Relaxed structures: amorphous In56Zn20Mg19Ga5 oxide

A learned potential made each cell by melting and quenching, and DFT then relaxed it at 0 K.

A cell of the glass, with its volume free (Ga2In24Mg8O56Zn9), relaxed in r2SCAN+rVV10:
99
Lattice="10.7602 0 0 0 10.7602 0 0 0 10.7602" pbc="T T T"
O 4.167 3.647 0.238
In 2.043 3.666 0.33
O 6.754 6.186 0.322
O 2.605 9.516 0.262
Zn 8.384 10.165 0.348
In 5.794 2.109 0.466
In 3.537 7.735 0.5
O 10.362 10.517 0.533
Zn 10.669 1.635 0.836
In 9.91 6.785 0.94
O 4.542 0.55 0.953
Mg 8.272 4.137 0.971
O 5.466 8.543 0.98
O 7.215 0.639 1.292
In 5.234 5.112 1.336
O 8.67 8.461 1.426
O 1.85 1.924 1.528
O 3.394 6.095 1.631
O 9.477 2.786 1.782
In 2.798 0.095 1.964
Mg 7.019 7.482 1.981
O 6.582 3.516 2.113
O 1.177 4.475 2.103
O 0.732 7.661 2.052
Mg 5.749 10.203 2.243
Mg 10.251 9.442 2.319
O 8.817 5.51 2.387
In 8.017 1.798 2.918
In 1.892 6.181 3.146
O 5.801 6.233 3.097
O 1.092 10.465 3.075
Mg 10.191 4.137 3.195
O 4.024 9.662 3.248
In 2.359 3.043 3.29
O 6.623 8.762 3.485
O 9.287 0.258 3.64
O 3.757 1.64 3.861
In 7.239 4.916 3.868
O 6.523 0.787 4.037
Zn 1.351 8.824 4.062
In 4.86 7.803 4.309
O 0.613 2.896 4.379
O 8.623 3.386 4.392
O 10.028 8.591 4.372
O 2.943 4.637 4.51
O 2.7 7.575 4.504
O 0.217 5.625 4.551
In 8.047 9.641 4.596
In 0.205 0.927 4.726
Ga 5.407 2.05 4.754
O 5.844 3.769 5.104
In 3.556 10.599 5.076
O 8.085 6.346 5.23
Ga 9.824 6.918 5.174
O 1.581 10.369 5.669
Zn 4.355 4.815 5.878
In 1.343 4.421 5.987
O 4.726 9.186 6.051
O 5.127 6.58 6.174
O 4.737 1.147 6.332
In 8.918 3.377 6.437
O 10.122 1.639 6.605
O 7.87 9.631 6.656
Zn 6.936 6.226 6.753
O 1.901 2.665 6.94
O 10.337 7.575 6.889
Mg 0.761 9.208 6.907
O 7.406 1.589 7.235
O 2.506 5.896 7.161
O 10.457 4.633 7.363
Zn 8.888 0.443 7.519
In 3.853 7.804 7.48
In 6.052 10.521 7.457
O 7.587 4.51 7.584
O 4.499 3.901 7.765
In 3.526 1.984 7.882
Zn 0.726 1.601 8.133
O 1.967 8.445 8.223
O 10.377 10.175 8.188
In 6.331 2.998 8.278
In 0.859 6.588 8.333
In 8.951 8.447 8.307
O 7.418 7.042 8.452
O 4.89 9.325 8.734
Zn 3.485 5.138 8.849
O 2.313 0.566 8.924
O 5.193 1.341 9.095
Zn 10.528 4.185 9.266
O 7.624 9.681 9.398
Mg 7.651 5.351 9.457
O 4.283 6.828 9.45
O 1.671 5.167 9.709
O 10.48 7.766 9.764
In 0.903 9.677 9.826
O 0.467 2.539 9.891
In 6.208 8.044 9.857
Mg 3.954 10.642 9.912
O 7.086 3.456 10.171
O 9.368 5.188 10.391

A cell of the glass, with its volume free (Ga2In24Mg8O55Zn8), relaxed in r2SCAN+rVV10:
97
Lattice="10.7301 0 0 0 10.7301 0 0 0 10.7301" pbc="T T T"
O 9.536 4.392 0.03
In 3.813 2.739 0.079
O 9.379 7.303 0.342
O 0.774 9.489 0.418
In 7.854 8.68 0.483
O 1.862 3.391 0.66
In 7.457 3.752 0.676
Mg 10.499 2.756 0.897
O 1.551 6.922 0.973
O 5.464 3.321 1.322
O 3.823 9.345 1.281
O 6.639 10.285 1.268
In 2.196 10.722 1.27
Mg 9.501 5.688 1.55
O 4.617 6.622 1.552
O 8.589 2.268 1.671
Mg 0.054 8.17 1.697
O 3.546 1.435 1.942
O 0.577 1.173 1.968
Zn 8.135 0.485 2.146
O 7.654 5.329 2.081
O 9.219 9.48 2.204
Zn 4.832 4.937 2.327
In 2.977 7.583 2.396
O 0.013 3.824 2.652
In 1.89 2.749 2.792
In 5.273 9.944 2.759
Mg 4.946 2.294 3.076
O 10.085 6.878 3.088
O 1.415 9.141 3.11
O 3.601 3.763 3.359
In 10.715 0.061 3.641
Zn 8.96 2.789 3.605
In 8.704 8.259 3.933
O 6.529 3.049 4.03
O 2.135 6.319 3.953
O 4.094 8.673 3.988
O 8.772 0.884 4.098
In 7.248 5.085 4.056
O 6.867 9.3 4.147
In 0.126 5.18 4.212
O 5.214 5.783 4.24
O 5.019 0.642 4.307
O 1.719 1.151 4.468
O 9.034 4.302 4.822
In 5.708 7.671 4.997
In 1.158 7.888 4.969
In 3.386 4.955 5.087
O 7.719 6.87 5.104
O 10.218 9.244 5.077
In 3.243 10.443 5.135
Mg 7.147 0.301 5.24
O 1.43 3.874 5.343
Ga 6.029 3.139 5.786
O 10.715 6.416 5.958
Ga 1.575 2.186 6.129
O 4.283 3.427 6.271
O 2.376 8.897 6.268
Mg 8.7 5.74 6.549
O 6.892 4.603 6.585
O 6.501 1.596 6.691
O 2.94 0.927 6.882
O 0.132 1.222 6.911
O 8.005 10.116 6.918
O 2.925 5.83 6.993
O 5.359 7.951 6.972
In 10.077 10.014 6.986
In 0.897 5.093 7.374
Zn 3.475 7.69 7.371
Zn 4.661 1.303 7.601
O 1.79 3.154 7.927
O 9.637 4.582 7.891
Zn 3.552 4.11 8.046
O 8.534 7.111 8.017
In 7.057 8.468 8.051
In 7.419 0.758 8.53
In 6.536 3.98 8.47
O 5.595 10.495 8.52
In 1.528 1.069 8.635
O 0.547 9.727 8.609
O 4.872 2.727 8.94
Zn 9.718 3.113 9.035
O 0.748 6.164 9.208
O 3.445 8.03 9.33
O 7.784 2.574 9.395
Mg 9.409 6.033 9.432
O 8.415 10.016 9.669
In 1.377 8.044 9.758
O 10.606 1.639 9.888
O 3.587 4.917 9.873
O 3.049 0.658 10.049
O 6.698 5.282 10.004
O 6.157 8.173 10.03
In 4.561 9.708 10.078
Mg 10.193 10.5 10.178
In 4.932 6.452 10.258
Zn 1.773 5.212 10.722

A cell of the glass, with its volume free (Ga2In24Mg8O56Zn9), relaxed in r2SCAN+rVV10:
99
Lattice="10.8547 0 0 0 10.8547 0 0 0 10.8547" pbc="T T T"
In 4.343 10.586 0.398
In 9.329 1.79 0.524
In 7.958 4.791 0.469
O 6.129 5.87 0.469
In 1.997 7.491 0.533
Zn 0.98 4.095 0.713
O 5.696 8.772 0.698
O 0.142 0.52 0.836
O 7.355 2.745 0.784
O 8.416 10.675 0.971
O 0.403 8.561 1.485
Zn 1.847 1.32 1.601
O 0.824 5.822 1.666
Ga 9.981 9.909 1.812
In 9.84 6.896 1.861
In 5.001 7.042 1.932
O 3.855 5.023 2.043
O 5.593 0.495 2.081
In 7 9.636 2.239
O 2.932 10.681 2.212
O 1.275 2.984 2.379
O 3.03 7.66 2.359
O 8.817 5.13 2.541
O 8.746 8.517 2.5
In 7.1 1.865 2.682
O 9.288 2.182 2.847
Zn 10.247 3.857 3.02
In 1.695 9.228 3.195
In 2.1 5.909 3.292
O 5.441 8.911 3.416
O 10.805 10.36 3.418
O 6.006 5.957 3.495
Mg 4.811 4.288 3.701
O 7.786 0.151 3.827
In 4.382 10.773 3.853
O 6.476 3.219 4.055
Mg 7.547 4.907 4.061
O 3.85 1.994 4.328
In 1.926 2.907 4.411
O 1.178 7.469 4.367
In 9.795 0.907 4.458
O 3.067 4.687 4.62
Zn 5.851 7.475 4.572
O 0.279 4.363 4.661
O 2.773 9.895 4.958
O 0.854 1.425 5.45
Mg 7.32 10.173 5.511
O 4.29 7.22 5.744
O 5.566 0.039 5.869
In 5.238 2.138 5.942
O 8.162 5.39 5.91
In 2.28 8.049 5.988
O 6.955 8.286 6.006
O 5.247 4.232 6.13
O 9.011 0.109 6.325
Zn 10.124 4.809 6.252
Zn 8.536 7.22 6.35
Zn 2.313 0.264 6.495
In 3.562 5.202 6.604
O 10.006 8.063 7.043
Zn 0.659 2.493 7.135
Ga 5.485 7.775 7.081
O 9.698 3.059 7.171
O 3.705 1.278 7.429
In 10.555 10.018 7.438
Zn 8.469 1.627 7.462
O 6.679 2.311 7.47
O 2.108 3.779 7.464
In 6.829 4.519 7.476
O 2.475 6.618 7.531
O 1.776 9.41 7.493
Mg 5.042 10.765 7.922
O 10.35 5.483 8.111
O 5.801 6.26 8.079
O 0.796 0.905 8.25
O 4.685 8.859 8.289
Mg 1.387 5.457 8.685
Mg 2.836 8.117 8.849
In 3.051 2.547 9.008
Mg 9.584 3.915 8.957
O 7.645 8.333 9.033
In 9.856 7.414 9.129
O 7.706 4.141 9.291
O 8.504 1.316 9.414
O 10.116 9.613 9.477
O 4.897 3.366 9.56
O 1.053 7.193 9.625
O 5.85 0.307 9.722
Mg 6.609 2.317 9.661
In 7.903 10.208 9.803
In 5.925 7.456 9.877
In 1.157 10.639 9.997
O 2.218 4.265 10.131
O 3.822 6.842 10.346
O 2.728 9.356 10.425
O 2.774 1.223 10.629
O 10.086 3.634 10.837
In 4.211 4.804 10.842
O 9.065 6.514 10.838

A cell of the glass, with its volume free (Ga2In24Mg9O56Zn8), relaxed in r2SCAN+rVV10:
99
Lattice="10.792 0 0 0 10.792 0 0 0 10.792" pbc="T T T"
O 8.67 5.918 0.099
Mg 6.628 6.208 0.084
In 10.05 7.765 0.113
O 1.021 8.828 0.18
Mg 6.338 2.292 0.253
O 0.177 1.084 0.391
In 2.707 7.528 0.367
O 3.336 0.405 0.754
Zn 3.269 2.295 1.188
O 4.85 3.404 1.229
O 8.04 3.115 1.322
In 1.355 4.758 1.335
In 1.408 10.443 1.31
Mg 10.201 2.621 1.444
O 6.402 0.648 1.491
In 7.821 9.721 1.492
O 6.033 8.692 1.696
O 2.977 5.951 1.975
O 9.046 7.895 2.007
In 8.485 5.16 2.074
O 6.463 5.86 2.085
O 3.143 8.837 2.083
In 4.694 10.29 2.2
O 1.824 2.833 2.369
O 10.427 4.497 2.451
In 4.687 4.843 2.767
In 7.666 1.668 2.888
O 9.75 1.858 3.149
O 0.581 9.953 3.115
In 6.338 7.592 3.389
O 8.343 10.437 3.42
Mg 2.9 7.465 3.498
O 3.651 0.687 3.74
In 10.123 8.29 3.719
O 0.964 6.993 3.763
Mg 10.165 0.31 4.242
O 6.263 2.331 4.176
O 8.335 4.718 4.18
O 4.67 6.665 4.182
In 2.446 2.561 4.337
In 10.062 3.495 4.346
Zn 2.124 10.217 4.353
O 3.971 4.077 4.575
O 5.926 9.714 4.598
O 7.909 7.674 4.705
O 1.048 0.978 5.055
In 5.189 0.867 5.208
O 1.039 4.153 5.164
O 2.916 8.692 5.17
Ga 0.908 6 5.27
Mg 7.856 9.592 5.331
O 9.861 9.474 5.416
Zn 7.159 3.191 5.693
O 8.984 2.493 5.83
In 8.315 5.989 5.812
Zn 4.75 9.014 5.937
In 4.515 5.583 6.046
O 10.228 6.565 6.232
O 2.743 2.363 6.426
O 6.557 5.03 6.405
O 2.33 6.125 6.49
O 6.154 1.91 6.867
Mg 2.133 4.17 6.973
O 4.272 10.704 6.968
In 1.409 0.645 7.087
Zn 10.182 8.547 7.1
O 4.664 7.473 7.156
In 2.543 8.102 7.24
O 7.803 9.795 7.33
Zn 9.736 2.892 7.515
O 1.065 9.433 7.502
In 4.263 2.225 7.794
O 4.01 4.36 7.927
O 0.641 3.961 8.096
O 8.733 4.442 8.248
O 10.546 1.279 8.291
Zn 6.91 5.145 8.32
In 6.833 0.527 8.38
O 9.704 7.535 8.748
O 2.53 1.183 8.831
Mg 7.906 8.58 8.879
O 6.79 6.991 9.017
Ga 5.103 7.822 8.997
In 10.375 5.473 9.123
O 3.298 8.56 9.258
O 5.838 9.551 9.397
O 5.202 1.543 9.535
In 1.02 2.458 9.644
In 3.939 10.58 9.552
O 7.991 1.674 9.711
Zn 9.578 0.488 9.854
O 6.423 4.285 10.001
Mg 8.412 3.644 10.145
In 4.316 4.483 10.079
O 4.548 6.552 10.408
O 8.767 9.564 10.441
O 2.506 3.629 10.608
O 10.384 3.701 10.585
O 0.945 6.24 10.636

A cell of the glass, with its volume free (Ga2In24Mg8O56Zn9), relaxed in r2SCAN+rVV10:
99
Lattice="10.7705 0 0 0 10.7705 0 0 0 10.7705" pbc="T T T"
O 6.235 0.663 0.176
O 10.344 1.013 0.162
O 2.301 3.865 0.187
In 7.803 7.122 0.349
O 4.053 6.223 0.432
O 2.798 1.244 0.676
Mg 10.47 5.801 0.771
In 10.098 9.571 0.814
In 2.532 9.911 0.817
In 0.858 2.545 0.95
O 4.974 3.417 0.997
O 6.111 8.3 1.002
O 8.081 2.631 1.103
O 6.717 5.603 1.389
Mg 6.884 10.031 1.402
In 4.777 1.375 1.539
O 9.538 7.431 1.54
O 10.637 4.176 1.736
Mg 3.413 4.435 1.772
O 0.887 9.737 2.247
Ga 8.918 1.513 2.322
In 4.968 7.23 2.298
O 3.315 8.626 2.341
O 8.65 10.417 2.316
In 6.707 3.746 2.416
O 10.74 1.743 2.838
O 5.541 10.606 2.859
O 2.252 3.699 3.238
O 4.112 5.646 3.237
Zn 9.203 6.658 3.198
O 5.107 2.473 3.383
Zn 1.566 8.196 3.351
Ga 0.871 0.3 3.622
O 7.873 2.271 3.666
In 0.195 3.68 3.81
O 0.801 6.576 3.841
O 2.628 0.729 3.853
In 3.934 9.769 4.116
O 6.755 4.826 4.19
O 9.435 5.018 4.159
Zn 2.36 5.508 4.224
Zn 8.911 9.573 4.238
Zn 3.37 2.517 4.276
O 5.385 8.02 4.547
In 6.247 1.141 4.571
O 8.923 7.734 4.735
O 10.561 10.381 4.867
In 5.336 5.943 5.042
O 2.311 8.848 5.12
In 8.168 3.805 5.303
O 7.602 10.456 5.426
O 9.857 2.463 5.707
O 1.006 4.459 5.696
In 10.292 6.404 5.678
O 4.776 0.047 5.757
O 3.416 5.897 5.921
Zn 6.11 9.277 5.988
O 3.781 2.805 6.174
O 6.926 2.394 6.279
Mg 0.657 9.553 6.372
Zn 2.608 7.54 6.517
In 8.675 1.027 6.757
O 9.19 4.911 6.905
Mg 3.38 0.955 6.983
O 6.075 5.433 6.983
O 0.69 7.626 6.977
In 2.641 4.308 7.067
In 10.687 3.475 7.437
In 5.492 3.115 7.599
O 9.906 10.236 7.624
O 1.984 10.445 7.557
Zn 5.288 7.035 7.786
O 8.815 7.414 7.845
O 6.01 8.877 7.895
O 1.622 2.34 8.293
O 1.076 5.13 8.334
In 7.831 5.547 8.319
In 8.131 9.265 8.389
O 7.335 0.467 8.461
O 9.511 2.137 8.529
O 3.432 7.344 8.461
O 4.459 1.512 8.566
O 3.991 4.296 8.814
In 10.633 6.921 8.804
Zn 2.592 9.136 8.795
In 0.41 0.621 8.914
O 6.897 3.686 9.147
Mg 5.483 10.751 9.199
O 6.319 6.623 9.509
Mg 3.144 2.532 9.682
In 2.516 5.687 9.837
In 7.91 1.896 9.953
O 9.143 5.799 10.02
O 1.016 9.62 10.095
O 4.01 9.596 10.096
Mg 4.853 7.858 10.24
In 5.589 4.833 10.416
O 0.996 6.888 10.545
O 8.379 9.134 10.475

A cell of the glass, with its volume free (Ga3In25Mg8O59Zn9), relaxed in r2SCAN+rVV10:
104
Lattice="10.9027 0 0 0 10.9027 0 0 0 10.9027" pbc="T T T"
O 4.785 8.37 0.138
Zn 9.714 0.715 0.191
In 1.635 1.715 0.311
O 9.227 5.828 0.42
O 6.31 2.974 0.524
O 1.155 7.497 0.474
O 8.933 2.529 0.927
Mg 8.446 9.151 0.929
In 0.852 9.471 1.046
In 3.965 10.319 0.977
O 7.721 0.05 1.254
Zn 2.819 6.517 1.4
O 0.725 3.285 1.523
In 4.598 2.942 1.585
O 0.138 0.503 1.73
O 3.194 1.416 1.745
In 7.49 5.937 1.704
In 10.613 6.658 1.764
O 3.644 4.663 1.988
O 7.39 7.985 2.113
Zn 5.466 8.13 2.071
Zn 7.527 2.942 2.301
O 10.136 8.678 2.476
O 2.394 9.708 2.492
Zn 10.285 2.26 2.583
O 5.145 9.959 2.646
O 1.354 6.103 2.855
O 4.031 7.148 2.917
O 5.871 2.035 3.046
In 1.913 4.053 3.027
O 6.453 4.728 3.027
In 6.806 0.111 3.191
O 9.13 5.95 3.153
Zn 2.264 0.675 3.347
Mg 10.549 10.471 3.64
O 8.866 2.935 3.794
Mg 4.64 5.441 3.814
In 8.661 8.02 3.974
In 2.848 8.471 4.139
O 0.514 1.368 4.196
O 8.54 10.208 4.207
O 3.534 3.776 4.468
In 7.938 4.803 4.619
Zn 0.453 6.063 4.674
O 0.759 4.176 4.79
O 7.154 6.91 4.856
O 3.426 0.716 4.959
In 4.988 2.265 4.984
O 1.077 9.749 4.982
O 6.202 0.542 5.302
Mg 10.299 2.776 5.374
O 10.045 7.226 5.424
O 1.844 7.172 5.491
O 4.224 8.611 5.744
O 4.688 5.909 5.944
O 6.491 3.696 5.962
In 1.68 0.55 6.155
In 2.235 3.781 6.249
Mg 4.697 10.422 6.205
O 9.238 4.43 6.256
In 7.947 10.81 6.273
In 6.107 7.607 6.496
In 0.329 8.568 6.581
O 9.108 1.619 6.661
O 9.17 9.267 6.842
O 0.893 2.327 6.895
O 4.107 2.902 6.95
Zn 9.191 6.303 6.908
Ga 5.161 4.522 7.06
In 3.195 7.076 7.069
O 6.347 9.678 7.316
In 7.983 3.185 7.464
O 7.365 6.344 7.626
O 3.454 0.076 7.715
O 2.445 5.174 7.748
O 0.538 10.515 7.796
Zn 10.458 1.32 8.16
O 1.755 8.115 8.213
O 4.835 7.631 8.398
O 10.011 7.221 8.583
In 4.357 1.695 8.704
O 6.393 2.352 8.713
O 5.016 4.847 8.845
Mg 2.144 9.954 8.789
In 9.314 9.39 8.871
O 8.623 0.51 9.234
O 8.403 4.205 9.27
In 5.822 9.286 9.34
Ga 2.546 4.527 9.519
In 8.214 6.462 9.524
Mg 0.874 6.845 9.503
O 0.013 1.949 9.935
Mg 6.472 4.079 9.863
O 0.766 4.911 9.905
Ga 4.856 6.537 9.929
O 7.681 8.531 9.997
O 3.137 2.818 10.051
O 5.199 0.249 10.208
O 3.182 6.027 10.43
In 7.117 1.255 10.493
In 10.078 3.837 10.615
O 2.233 10.565 10.635
O 6.449 5.913 10.761
O 10.07 9.622 10.754
